Relaxed surfaces of GeZr15O32 (P1)

Miller indices refer to the conventional cell with roughly a = 8.6 Å, b = 8.6 Å, c = 9.6 Å, alpha = 110.9°, beta = 108.1°, gamma = 104.8°. A slab's termination, or an adsorbate's site, needn't be the most stable one. Unless it was free, the lattice is the bulk crystal's, which may come from another functional.

A (11-3) slab (4 Ge, 128 O and 60 Zr atoms), relaxed in r2SCAN with the first 81 atoms held:
192
Lattice="13.6823 0 0 6.6267 13.07 0 0 0 27.105" pbc="T T F"
O 5.324 2.325 11.21
O 8.619 8.836 11.205
O 12.19 2.051 11.335
O 3.048 5.508 11.287
O 15.525 8.767 11.279
O 9.872 5.456 11.383
O 13.205 12.067 11.407
O 19.88 12.316 11.481
Zr 3.286 3.275 11.707
Zr 13.502 9.758 11.706
Zr 10.134 3.217 11.777
Zr 6.609 9.774 11.769
Zr 5.07 0.346 11.999
Ge 11.702 0.275 11.965
O 9.996 1.191 12.017
O 3.152 1.258 11.975
O 7.012 5.291 12.036
Zr 15.218 6.803 12.028
Zr 8.393 6.86 11.986
O 6.428 7.78 12.038
O 13.289 7.757 11.998
O 13.855 5.256 12.075
Zr 5.071 6.181 12.099
Zr 11.931 6.195 12.136
O 10.35 11.833 12.07
O 17.206 11.867 12.085
Zr 15.196 12.753 12.122
Zr 8.386 12.795 12.169
Zr 10.18 9.833 12.293
Zr 13.676 3.202 12.408
Zr 6.795 3.321 12.447
Zr 17.01 9.813 12.408
O 10.428 7.606 12.723
O 7.105 1.128 12.833
O 17.329 7.551 12.842
O 8.139 10.767 12.841
O 14.273 1.226 12.922
O 4.786 4.216 12.88
O 11.692 4.175 12.863
O 15.04 10.759 12.859
O 12.109 10.07 13.207
O 8.749 3.497 13.308
O 1.977 3.624 13.256
O 5.263 10.08 13.272
O 11.865 0.558 13.797
O 4.931 0.545 14.008
O 8.244 7.077 13.98
O 15.088 7.059 14.031
O 12.235 6.415 14.358
O 9.959 9.598 14.435
O 8.755 12.857 14.428
O 15.531 12.925 14.354
O 5.419 6.141 14.483
O 16.784 9.546 14.531
O 13.49 3.086 14.555
O 6.482 3.335 14.629
Zr 6.894 0.794 14.917
Zr 13.787 0.778 14.855
Zr 17.045 7.306 14.926
Zr 10.198 7.364 14.855
Ge 4.931 4.365 15.113
Zr 11.982 4.436 15.148
O 10.064 5.347 15.124
Zr 15.304 10.95 15.135
O 6.518 11.847 15.146
O 3.809 2.887 15.234
O 10.635 2.853 15.218
O 3.225 5.281 15.166
O 7.084 9.346 15.223
O 13.924 9.38 15.184
Zr 11.983 10.27 15.247
Zr 8.447 10.892 15.176
O 13.339 11.87 15.186
Zr 8.671 3.815 15.317
Zr 15.481 3.773 15.27
Zr 18.843 10.285 15.284
Zr 10.465 0.853 15.442
Zr 3.613 0.833 15.556
Zr 6.905 7.292 15.557
Zr 13.707 7.41 15.595
O 17.34 11.696 15.872
O 4.734 5.561 7.647
O 11.563 5.564 7.687
O 7.999 12.077 7.74
O 14.844 12.077 7.676
O 15.352 4.68 8.09
O 18.688 11.275 8.135
O 3.15 1.399 8.205
O 10.036 1.439 8.165
O 8.563 4.676 8.157
O 6.475 8.019 8.198
O 11.903 10.966 8.296
O 13.052 8.282 8.467
O 13.7 1.221 8.645
Zr 13.3 5.625 8.618
Zr 6.482 5.694 8.553
Zr 9.732 12.216 8.622
Zr 16.599 12.264 8.554
O 6.893 1.223 8.65
O 17.05 7.773 8.672
O 16.515 10.172 8.729
Zr 1.531 2.766 8.829
O 6.344 3.637 8.771
O 10.286 7.822 8.775
Zr 4.815 9.334 8.834
O 9.647 10.137 8.759
Zr 8.348 2.75 8.868
O 13.169 3.625 8.886
Ge 11.502 9.26 8.893
Zr 3.29 5.731 9.035
Zr 11.801 2.032 9.14
Zr 4.99 2.07 9.082
Zr 10.156 5.709 9.113
Zr 8.267 8.657 9.099
Zr 15.102 8.697 9.122
Zr 13.447 12.182 9.112
Zr 6.547 12.282 9.155
O 3.533 3.532 9.611
O 4.83 0.106 9.746
O 10.421 3.498 9.725
O 8.17 6.686 9.732
O 14.915 6.695 9.683
O 6.839 10.128 9.723
O 11.567 0.107 9.841
O 14.041 10.262 9.832
O 12.058 5.93 10.145
O 5.241 6.015 10.094
O 15.386 12.644 10.11
O 8.489 12.496 10.172
O 11.548 9.491 10.701
O 8.16 2.916 10.847
O 15.01 2.924 10.8
O 18.313 9.467 10.822
O 1.653 1.765 16.043
O 8.428 1.761 16.035
O 13.981 5.225 15.999
O 11.661 8.279 16.037
O 10.563 11.614 15.998
O 7.493 5.312 16.063
O 4.92 8.256 16.057
O 12.435 1.157 16.385
O 8.894 7.76 16.438
O 5.577 1.149 16.459
O 15.67 7.675 16.48
O 5.099 4.624 16.916
O 15.158 11.098 17.138
O 11.806 4.595 17.159
O 8.31 11.147 17.156
O 2.111 3.948 17.436
O 5.472 10.491 17.448
O 10.264 0.589 17.532
O 8.982 3.866 17.512
O 3.398 0.53 17.645
O 12.332 10.151 17.598
O 6.707 7.113 17.671
O 13.35 7.411 17.737
Ge 11.757 8.409 17.906
Zr 6.997 4.877 18.099
Zr 17.12 11.489 18.146
Zr 8.785 1.918 18.195
Zr 1.975 2.015 18.183
Zr 13.74 4.936 18.23
Zr 5.26 8.554 18.197
Zr 10.284 11.411 18.218
Zr 5.444 1.267 18.443
Zr 12.262 1.325 18.388
O 10.733 6.99 18.377
Zr 8.653 7.823 18.424
O 7.414 0.435 18.522
O 0.606 0.475 18.491
Zr 3.784 4.95 18.512
O 3.893 7.01 18.487
Zr 15.541 7.951 18.505
O 10.183 9.317 18.503
O 6.861 2.843 18.566
O 13.715 2.897 18.597
O 17.087 9.447 18.591
Zr 10.584 4.852 18.724
Zr 7.082 11.46 18.707
Zr 13.996 11.284 18.784
O 3.766 2.675 19.036
O 10.619 2.623 19.107
O 8.602 5.883 19.121
O 15.332 5.951 19.075
O 7.067 9.211 19.116
O 11.909 12.344 19.099
O 18.739 12.474 19.105
O 14.38 9.373 19.335
O 5.495 5.047 19.429
O 15.788 11.777 19.546
O 12.318 5.078 19.62
O 8.858 11.57 19.597

A (111) slab (4 Ge, 128 O and 60 Zr atoms), relaxed in r2SCAN with the first 83 atoms held:
192
Lattice="13.6823 0 0 6.3445 13.016 0 0 0 26.964" pbc="T T F"
O 6.293 1.664 11.097
O 16.304 8.294 11.104
O 8.188 11.557 11.098
O 11.809 5.093 11.206
O 14.964 11.612 11.183
O 12.968 1.529 11.319
Zr 4.645 7.338 11.55
Zr 1.474 0.743 11.609
Zr 8.285 0.799 11.581
Zr 11.505 7.299 11.555
O 1.552 2.767 11.809
Zr 6.479 3.712 11.751
Zr 9.672 10.201 11.825
O 8.462 2.785 11.946
Zr 13.281 3.645 11.856
Zr 2.937 4.319 11.925
O 14.662 5.247 11.911
O 7.818 5.292 11.942
O 11.608 9.298 11.864
O 4.771 9.363 11.872
Zr 16.524 10.307 11.874
Zr 12.953 10.829 11.949
Zr 6.164 10.894 11.949
O 10.991 11.772 11.937
Zr 9.771 4.372 11.999
O 17.925 11.973 12.004
Ge 11.417 0.801 12.193
Zr 7.967 7.276 12.236
Zr 14.792 7.25 12.17
Zr 4.785 0.75 12.253
O 4.495 3.026 12.577
O 11.272 2.999 12.613
O 7.702 9.525 12.626
O 14.484 9.541 12.638
O 3.221 6.273 12.688
O 10.002 6.374 12.771
O 13.164 12.762 12.799
O 6.65 12.65 12.871
O 2.867 0.543 13.141
O 9.711 0.519 13.066
O 6.002 6.993 13.113
O 12.863 7.038 13.101
O 6.658 3.516 13.823
O 13.498 3.544 13.866
O 9.869 9.994 13.894
O 16.695 10.018 13.865
O 11.905 0.962 14.071
O 2.675 4.134 14.191
O 9.533 4.214 14.266
O 8.193 7.532 14.345
O 15.099 7.478 14.26
O 5.867 10.6 14.258
O 5.039 1.014 14.367
O 12.542 10.466 14.481
Zr 4.735 3.219 14.717
Zr 11.557 3.259 14.711
Zr 7.859 9.735 14.742
Zr 14.731 9.679 14.77
Zr 19.735 12.648 14.913
O 4.837 5.218 15.026
O 11.683 5.283 15.033
Zr 16.584 6.122 14.987
Zr 9.754 6.227 15.035
O 14.808 11.703 14.971
Zr 12.855 12.581 15.018
Zr 9.849 0.239 15.086
O 1.047 1.212 15.104
O 7.891 1.168 15.073
Zr 6.183 6.75 15.11
Zr 13.076 6.814 15.111
O 4.22 7.692 15.099
O 8.036 11.721 15.107
Zr 3.001 0.293 15.16
O 11.154 7.893 15.166
Zr 8.021 3.171 15.331
Zr 14.878 3.196 15.397
Ge 10.991 9.737 15.354
Zr 18.042 9.686 15.414
O 17.751 11.962 15.739
O 10.133 2.193 15.849
O 14.614 5.446 15.788
O 7.713 5.462 15.8
O 10.845 11.935 15.775
O 10.139 5.007 7.537
O 6.449 11.54 7.496
O 13.263 11.59 7.531
O 3.346 5.119 7.646
O 8.405 2.586 7.888
O 16.276 12.357 7.937
O 1.501 2.634 7.951
O 13.14 5.807 7.967
O 4.684 9.137 7.982
O 11.529 9.142 7.968
O 9.438 12.399 7.995
O 6.087 5.624 8.247
Zr 8.371 4.787 8.428
Zr 15.183 4.846 8.404
O 8.324 6.884 8.437
Zr 18.381 11.344 8.38
Zr 11.508 11.398 8.395
O 5.23 0.528 8.517
O 11.503 2.801 8.498
O 7.797 9.297 8.514
O 14.649 9.353 8.474
O 12.102 0.415 8.574
O 15.256 6.94 8.634
Zr 13.236 7.772 8.637
Zr 3.236 1.323 8.707
Zr 10.105 1.252 8.674
O 4.74 3.005 8.67
Zr 6.339 7.7 8.69
Zr 13.447 1.921 8.92
Zr 6.67 1.974 8.89
Ge 4.558 4.819 8.939
Zr 11.53 4.841 8.937
Zr 9.747 8.434 8.872
Zr 16.601 8.494 8.943
Zr 7.864 11.336 8.907
Zr 14.701 11.376 8.922
O 11.258 7.037 9.443
O 1.229 0.572 9.505
O 8.127 0.573 9.493
O 4.372 7.123 9.516
O 9.92 10.37 9.594
O 16.746 10.441 9.643
O 13.565 3.819 9.678
O 7.079 3.737 9.759
O 2.705 4.456 9.936
O 5.934 11.091 9.943
O 9.631 4.593 9.978
O 12.752 11.119 9.963
O 13.447 7.674 10.62
O 3.461 1.106 10.655
O 10.322 1.104 10.701
O 6.617 7.653 10.654
O 4.936 4.996 10.857
O 9.451 8.188 10.984
O 3.223 2.298 15.947
O 13.548 8.592 16.021
O 6.39 8.657 16.018
O 6.096 2.885 16.274
O 12.905 2.867 16.295
O 9.243 9.387 16.253
O 16.115 9.414 16.33
O 3.071 5.94 16.967
O 9.945 5.925 17.02
O 6.269 12.455 16.973
O 13.088 12.534 17.012
O 11.483 9.916 17.168
O 9.625 0.07 17.28
O 2.789 0.136 17.366
O 8.362 3.406 17.379
O 12.796 6.554 17.372
O 18.336 10.05 17.435
O 15.128 3.486 17.481
O 5.661 6.363 17.775
Zr 9.801 2.008 17.994
Zr 14.839 5.69 18.049
Zr 12.927 8.569 17.977
Zr 11.165 12.174 18.012
Zr 18.02 12.162 18.013
Zr 2.934 2.067 18.065
O 4.39 3.692 18.234
Zr 8.043 5.546 18.17
Zr 5.99 8.55 18.179
Zr 9.445 9.154 18.244
Zr 6.413 2.655 18.291
Zr 13.161 2.731 18.293
O 11.13 3.587 18.316
Ge 4.175 5.458 18.295
O 7.953 7.613 18.377
Zr 16.302 9.278 18.355
O 14.228 10.104 18.389
O 4.824 1.219 18.535
O 11.718 1.185 18.457
O 14.867 7.689 18.515
O 7.392 10.037 18.466
Zr 7.479 12.131 18.524
Zr 11.228 5.628 18.557
Zr 14.349 12.156 18.572
O 11.108 7.96 18.898
O 9.649 11.072 18.907
O 8.059 1.339 18.964
O 1.152 1.401 18.954
O 16.412 11.227 19.018
O 13.319 4.643 19.06
O 4.239 8.283 19.128
O 6.799 4.319 19.2
O 2.771 5.51 19.365
O 12.562 11.969 19.417
O 19.434 12.012 19.429
O 9.499 5.505 19.505

A (1-31) slab (4 Ge, 128 O and 60 Zr atoms), relaxed in r2SCAN with the first 80 atoms held:
192
Lattice="14.48 0 0 6.0598 13.5604 0 0 0 25.9051" pbc="T T F"
O 18.107 13.164 10.839
O 7.616 6.448 10.859
O 14.88 6.438 10.87
O 10.632 13.255 10.86
O 0.488 0.286 10.974
O 8.03 0.499 11.02
O 10.951 7.306 10.97
O 3.741 7.355 11.028
Zr 9.469 5.883 11.443
Zr 16.729 5.899 11.449
Zr 5.626 6.373 11.363
Zr 12.874 6.432 11.415
Zr 8.586 13.112 11.383
Zr 15.996 13.095 11.38
Zr 12.489 12.74 11.476
Zr 4.413 3.138 11.64
Zr 11.667 3.178 11.606
Zr 14.646 9.91 11.581
Zr 7.484 9.951 11.64
Zr 8.277 2.665 11.703
Zr 15.475 2.723 11.692
O 13.137 8.53 11.653
Zr 11.345 9.509 11.675
Zr 18.501 9.525 11.702
Ge 19.693 12.643 11.662
O 2.825 1.693 11.998
O 10.177 1.703 12.049
O 5.902 8.596 11.987
O 6.276 2.541 12.171
O 13.508 2.607 12.225
O 9.359 9.372 12.245
O 16.499 9.429 12.271
O 4.155 5.093 12.449
O 11.388 5.126 12.5
O 14.414 11.84 12.501
O 7.125 11.856 12.53
O 8.442 4.465 12.646
O 15.614 4.488 12.664
O 11.453 11.279 12.67
O 18.692 11.32 12.662
O 13.373 0.04 13.235
O 6.142 0.089 13.304
O 9.177 6.838 13.267
O 16.438 6.824 13.301
O 6.195 6.355 13.424
O 9.243 13.012 13.443
O 13.418 6.525 13.508
O 16.485 13.026 13.47
O 0.982 1.948 13.727
O 8.247 1.938 13.737
O 11.473 8.664 13.707
O 3.998 8.755 13.727
O 4.318 2.806 13.838
O 14.394 9.346 13.842
O 11.587 2.855 13.895
O 7.456 9.559 13.887
Zr 13.473 1.873 14.23
Zr 9.362 8.595 14.247
Zr 2.835 1.383 14.311
Zr 10.096 1.399 14.317
Zr 6.24 1.932 14.283
Zr 5.856 8.24 14.344
Zr 16.433 8.612 14.25
Zr 8.012 5.41 14.449
O 6.503 4.03 14.52
Zr 4.712 5.009 14.542
Zr 15.33 5.451 14.507
Ge 13.059 8.143 14.529
Zr 11.093 12.239 14.473
Zr 18.319 12.198 14.507
Zr 11.868 5.025 14.57
Zr 7.703 11.725 14.57
Zr 14.901 11.783 14.56
O 13.748 4.096 14.855
O 9.603 10.763 14.916
O 16.731 10.753 14.865
O 5.702 11.601 15.038
O 2.725 4.871 15.113
O 9.865 4.928 15.138
O 12.934 11.667 15.092
O 1.883 2.26 7.593
O 9.037 2.276 7.551
O 4.799 9.11 7.602
O 12.005 9.097 7.585
O 13.294 1.778 7.823
O 16.355 8.395 7.829
O 9.079 8.417 7.86
O 7.058 10.942 7.926
O 14.244 11.054 7.92
O 11.232 4.241 7.961
O 4.147 4.305 7.992
O 6.055 2.099 8.103
O 14.776 4.949 8.137
O 10.424 11.757 8.096
O 17.632 11.76 8.13
O 7.239 4.866 8.173
Zr 9.276 3.988 8.534
Zr 12.256 10.845 8.498
Zr 5.066 10.889 8.541
Zr 13.006 3.681 8.619
Ge 5.748 3.843 8.611
Zr 2.168 3.972 8.558
Zr 8.793 10.414 8.589
Zr 15.99 10.419 8.562
O 19.873 12.998 8.595
Zr 0.724 0.998 8.677
Zr 3.773 7.861 8.747
Zr 11.978 0.371 8.835
Zr 8.033 1.065 8.784
Zr 11.02 7.801 8.753
Zr 4.584 0.516 8.929
Zr 14.967 7.079 8.859
Zr 7.665 7.173 8.878
O 12.538 13.165 9.046
O 9.49 6.172 9.105
O 16.85 6.199 9.204
O 12.899 6.986 9.171
O 2.534 0.194 9.298
O 9.932 0.283 9.303
O 5.636 7.04 9.279
O 14.975 2.743 9.704
O 7.908 2.796 9.743
O 10.731 9.593 9.696
O 17.994 9.631 9.72
O 11.952 2.205 9.849
O 14.995 8.977 9.8
O 4.33 2.19 9.887
O 7.667 8.978 9.855
O 5.554 4.483 10.35
O 15.806 11.338 10.421
O 12.815 4.582 10.474
O 8.598 11.306 10.475
O 2.527 3.986 10.638
O 9.87 3.996 10.603
O 12.807 10.871 10.553
O 5.556 11.038 10.634
O 12.032 0.599 15.341
O 4.801 0.65 15.397
O 7.8 7.311 15.418
O 15.005 7.369 15.427
O 7.859 13.536 15.549
O 15.058 13.54 15.526
O 4.836 6.776 15.555
O 12.092 6.82 15.56
O 9.866 2.339 16.112
O 2.644 2.356 16.122
O 12.868 9.095 16.093
O 14.128 1.798 16.228
O 17.136 8.514 16.247
O 5.698 9.124 16.17
O 6.867 1.997 16.306
O 9.927 8.529 16.259
O 4.808 4.219 16.614
O 11.894 4.297 16.731
O 7.703 11.071 16.701
O 14.915 11.062 16.727
O 18.245 11.877 16.7
O 15.237 5.1 16.76
O 10.983 11.957 16.778
O 7.681 4.704 16.876
Zr 2.63 4.215 17.095
Zr 9.6 10.331 17.132
Zr 5.643 11.005 17.076
Zr 12.887 11.035 17.065
Ge 6.359 3.512 17.189
Zr 13.768 3.547 17.17
Zr 9.833 4.131 17.177
Zr 16.807 10.285 17.165
Zr 12.529 0.542 17.409
Zr 5.291 0.63 17.427
Zr 1.592 0.973 17.35
Zr 8.9 0.985 17.418
Zr 15.517 7.301 17.447
Zr 4.581 7.724 17.372
Zr 11.804 7.727 17.385
Zr 8.234 7.365 17.476
O 2.904 6.297 17.831
O 9.975 6.284 17.82
O 5.921 13.115 17.804
O 13.13 13.182 17.797
O 10.613 0.226 18.013
O 3.358 0.442 18.072
O 15.753 2.952 18.111
O 6.303 7.131 18.097
O 13.55 7.102 18.059
O 11.545 9.722 18.083
O 18.732 9.73 18.102
O 12.816 2.254 18.362
O 5.656 2.446 18.42
O 8.976 2.774 18.374
O 15.82 9.024 18.372
O 8.583 9.071 18.357

A (101) slab (3 Ge, 96 O and 45 Zr atoms), relaxed in r2SCAN with the first 68 atoms held:
144
Lattice="8.6261 0 0 -1.0721 14.4402 0 0 0 29.5738" pbc="T T F"
O 5.894 5.14 11.923
Zr 3.795 5.465 12.039
O 1.362 8.729 12.02
O 5.408 12.371 11.956
O 3.377 3.426 12.139
Zr 3.28 12.771 12.054
O 1.967 1.211 12.233
O 2.86 10.748 12.196
O 7.852 6.677 12.446
O 7.387 13.893 12.494
O 5.971 2.192 12.585
O 5.421 9.343 12.562
O 1.783 5.293 12.823
O 1.25 12.749 12.914
O 4.249 0.12 13.034
Zr 1.414 3.214 12.97
O 3.378 7.32 12.969
Zr 0.868 10.603 12.987
O 7.937 3.717 13.084
O 7.374 10.936 13.07
Zr 1.034 7.099 13.342
Ge 0.317 14.27 13.44
Zr 6.779 5.485 13.864
Zr 6.21 12.689 13.905
O 0.387 1.673 14.233
O 4.503 5.236 14.204
O -0.124 8.943 14.249
Zr 6.413 9.277 14.321
O 4.028 12.431 14.253
Zr 6.936 2.097 14.379
O 6.029 7.276 14.44
O 6.619 0.068 14.506
O 1.872 10.492 14.736
O 2.372 3.29 14.751
O -0.07 5.979 14.812
O -0.597 13.198 14.77
O 2.391 0.264 15.052
O 4.915 1.917 15.119
O 4.391 9.114 15.11
Zr 3.447 14.316 15.13
Zr 4.037 7.092 15.188
O 1.939 7.507 15.221
O 6.457 3.967 15.343
O 5.98 11.079 15.353
Zr 4.204 3.719 15.663
Zr 3.675 10.919 15.679
Zr 1.261 2.097 16.132
Zr 0.79 9.244 16.173
O 2.485 12.755 16.443
O 7.651 1.903 16.54
O 3.071 5.546 16.476
Zr 0.943 5.946 16.574
Zr 0.386 13.08 16.559
O 0.523 3.922 16.716
O -0.032 11.041 16.659
O 7.184 8.825 16.753
O 5.05 7.068 17.014
O 4.443 14.292 16.966
O 3.084 2.517 17.082
O 2.562 9.807 17.105
O 7 12.907 17.343
O 7.539 5.923 17.434
O 1.041 0.495 17.489
Zr 7.157 3.778 17.507
Zr 6.631 10.829 17.49
O 5.037 4.111 17.591
O 0.84 7.735 17.554
O 4.528 11.331 17.604
O 4.646 1.219 7.719
O 4.228 8.156 7.838
O 1.393 13.304 7.887
O 2.192 6.241 8.066
O 3.89 11.959 8.131
O 4.525 4.909 8.154
Zr 3.524 9.975 8.528
Zr 4.056 2.898 8.562
O 1.885 3.143 8.593
Ge 3.882 6.532 8.576
O 1.355 10.357 8.592
Zr 3.153 13.791 8.616
Zr 1.131 5.11 9.321
Zr 0.482 12.305 9.321
O 6.911 12.113 9.745
O 7.53 4.868 9.778
O 0.206 6.979 9.767
O -0.335 14.184 9.776
O 3.224 1.298 9.864
O 2.677 8.599 9.889
Zr 1.238 1.697 9.975
Zr 0.675 8.959 9.977
O 5.262 2.891 10.175
O 4.69 10.128 10.174
O 4.789 6.864 10.255
O 2.166 12.795 10.312
O 7.734 1.522 10.374
O 2.706 5.361 10.397
O 7.178 8.76 10.37
O 4.314 14.223 10.525
Zr 6.911 6.649 10.612
Zr 6.397 13.902 10.696
O 0.715 3.425 10.94
O 0.137 10.769 10.91
Zr 7.091 3.333 11.112
Zr 6.536 10.571 11.095
Zr 3.611 8.962 11.647
Zr 4.235 1.644 11.657
Zr 7.283 0.287 17.896
Ge 6.615 7.404 17.948
Zr 3.37 13.087 18.433
Zr 3.869 5.855 18.463
O 1.143 12.886 18.617
O 1.693 5.628 18.674
Zr 4.064 2.522 18.849
O 6.153 2.195 18.91
Zr 3.515 9.757 18.893
O 5.563 9.483 19.022
O 3.782 0.444 19.212
O 8.256 3.694 19.229
O 3.25 7.663 19.222
O 7.739 10.892 19.225
O 5.728 6.344 19.297
O 7.679 7.862 19.414
O 5.2 13.546 19.367
Zr 1.667 0.252 19.537
Zr 1.124 7.493 19.548
O 8.284 0.73 19.678
O 2.114 2.242 19.7
O 3.556 4.29 19.819
O 1.599 9.457 19.789
O 2.987 11.548 19.806
Zr 1.358 4.11 20.211
Zr 0.811 11.346 20.225
Zr 7.302 2.602 20.898
O 0.418 6.094 20.921
Zr 6.952 6.32 20.942
Zr 6.751 9.862 20.887
O -0.074 13.295 20.918
Zr 6.399 13.57 21.009
O 6.472 4.377 21.36
O 5.96 11.622 21.432
O 0.416 3.137 21.645
O -0.118 10.366 21.645
O 6.846 0.802 21.842
O 6.413 8.013 21.781
